Relaxed structures: NaCuMnTeSe

In NaCuMnTeSe, every Mn atom was replaced by Fe or Co. Each began in the structure of NaCuMnTeSe, and the atoms and the lattice relaxed within its symmetry.

NaCuMnTeSe (P3m1), spin-polarized, relaxed in PBEsol (Quantum ESPRESSO):
{"group": "P3m1", "cell": {"a": 4.163, "c": 22.301}, "sites": [["Cu", "1b", "1/3", "2/3", 0.1418], ["Cu", "1b", "1/3", "2/3", 0.4512], ["Cu", "1b", "1/3", "2/3", 0.7887], ["Mn", "1c", "2/3", "1/3", 0.2118], ["Mn", "1c", "2/3", "1/3", 0.5242], ["Mn", "1c", "2/3", "1/3", 0.8558], ["Na", "1a", 0, 0, 0.0043], ["Na", "1a", 0, 0, 0.3381], ["Na", "1a", 0, 0, 0.6483], ["Se", "1b", "1/3", "2/3", 0.2522], ["Se", "1b", "1/3", "2/3", 0.5642], ["Se", "1c", "2/3", "1/3", 0.4155], ["Te", "1b", "1/3", "2/3", 0.9093], ["Te", "1c", "2/3", "1/3", 0.094], ["Te", "1c", "2/3", "1/3", 0.7396]]}

NaCuCoTeSe (P3m1), held on the lattice of NaCuMnTeSe, spin-polarized, relaxed in PBEsol (Quantum ESPRESSO):
{"group": "P3m1", "cell": {"a": 4.162, "c": 22.304}, "sites": [["Co", "1c", "2/3", "1/3", 0.2169], ["Co", "1c", "2/3", "1/3", 0.5277], ["Co", "1c", "2/3", "1/3", 0.8597], ["Cu", "1b", "1/3", "2/3", 0.1426], ["Cu", "1b", "1/3", "2/3", 0.4498], ["Cu", "1b", "1/3", "2/3", 0.7877], ["Na", "1a", 0, 0, 0.0022], ["Na", "1a", 0, 0, 0.3366], ["Na", "1a", 0, 0, 0.6418], ["Se", "1b", "1/3", "2/3", 0.2484], ["Se", "1b", "1/3", "2/3", 0.5585], ["Se", "1c", "2/3", "1/3", 0.4209], ["Te", "1b", "1/3", "2/3", 0.9021], ["Te", "1c", "2/3", "1/3", 0.0996], ["Te", "1c", "2/3", "1/3", 0.7447]]}
